Relaxed structures: P63/mmc Ti(0001) on R-3m Bi(0001)

7 cells of Ti(0001) on 3 of Bi(0001), with [5-4-10] along [10-10]; the film is strained by +1.1% and +1.1% in the plane and −0.6% along its normal. The learned potential PET-MAD placed the film on the substrate, for up to three pairs of terminations. DFT then relaxed up to 6 Å on each side of the interface, with the rest of the substrate held and the rest of the film rigid, and the same atoms of each slab alone.

The interface (Bi18Ti35), relaxed in r2SCAN+rVV10:
53
Lattice="0 7.8353 0 -6.7855 -3.9176 0 0 0 34.56" pbc="T T F"
Bi -2.268 -1.302 6.646
Bi -4.53 2.616 6.646
Bi -0.006 2.616 6.646
Bi -4.531 0.007 8.246
Bi -0.007 0.007 8.246
Bi -2.269 3.925 8.246
Bi -4.527 -2.613 10.793
Bi -2.265 1.305 10.793
Bi -0.003 5.223 10.793
Bi -4.551 2.625 12.406
Bi -0.014 2.581 12.422
Bi -2.237 -1.287 12.468
Bi 0.001 0.014 14.53
Bi -4.602 -0.008 14.552
Bi -2.01 3.847 16.117
Bi -4.786 -2.314 16.511
Bi -2.325 0.707 16.451
Bi -6.151 1.698 16.657
Ti -3.181 2.67 18.748
Ti -0.259 3.197 18.724
Ti -2.202 5.45 18.689
Ti -4.161 -0.124 18.809
Ti -1.162 0.309 19.003
Ti -5.213 -2.914 19.157
Ti -6.018 2.128 19.295
Ti -1.517 2.117 21.032
Ti -5.483 -1.074 21.106
Ti -2.581 -0.825 21.051
Ti -4.281 1.51 21.149
Ti -3.471 4.28 21.077
Ti -0.716 4.829 21.098
Ti -6.466 3.824 21.303
Ti -5.112 -2.942 23.423
Ti -4.143 -0.144 23.423
Ti -1.234 0.416 23.423
Ti -6.081 2.095 23.423
Ti -3.173 2.655 23.423
Ti -0.265 3.214 23.423
Ti -2.204 5.453 23.423
Ti -5.434 -1.262 25.769
Ti -2.526 -0.703 25.769
Ti -4.464 1.536 25.769
Ti -1.556 2.096 25.769
Ti -6.403 3.775 25.769
Ti -3.495 4.334 25.769
Ti -0.587 4.894 25.769
Ti -5.106 -2.932 27.924
Ti -4.137 -0.133 27.924
Ti -1.229 0.426 27.924
Ti -6.075 2.105 27.924
Ti -3.167 2.665 27.924
Ti -0.259 3.224 27.924
Ti -2.198 5.463 27.924

The strained slab of P63/mmc Ti(0001) alone (Ti35), relaxed in r2SCAN+rVV10:
35
Lattice="0 7.8353 0 -6.7855 -3.9176 0 0 0 22.4" pbc="T T F"
Ti -5.149 -2.943 6.726
Ti -4.179 -0.146 6.724
Ti -1.272 0.414 6.723
Ti -6.119 2.091 6.726
Ti -3.21 2.653 6.725
Ti -0.3 3.213 6.724
Ti -2.239 5.45 6.726
Ti -5.471 -1.264 8.862
Ti -2.563 -0.705 8.861
Ti -4.501 1.533 8.861
Ti -1.593 2.093 8.86
Ti -6.442 3.772 8.86
Ti -3.533 4.331 8.861
Ti -0.625 4.891 8.863
Ti -5.144 -2.945 11.202
Ti -4.174 -0.146 11.202
Ti -1.266 0.413 11.202
Ti -6.113 2.092 11.202
Ti -3.205 2.652 11.202
Ti -0.297 3.212 11.202
Ti -2.236 5.45 11.202
Ti -5.465 -1.265 13.548
Ti -2.557 -0.705 13.548
Ti -4.496 1.533 13.548
Ti -1.588 2.093 13.548
Ti -6.435 3.772 13.548
Ti -3.527 4.332 13.548
Ti -0.619 4.891 13.548
Ti -5.138 -2.934 15.703
Ti -4.168 -0.136 15.703
Ti -1.26 0.424 15.703
Ti -6.107 2.103 15.703
Ti -3.199 2.662 15.703
Ti -0.291 3.222 15.703
Ti -2.23 5.461 15.703
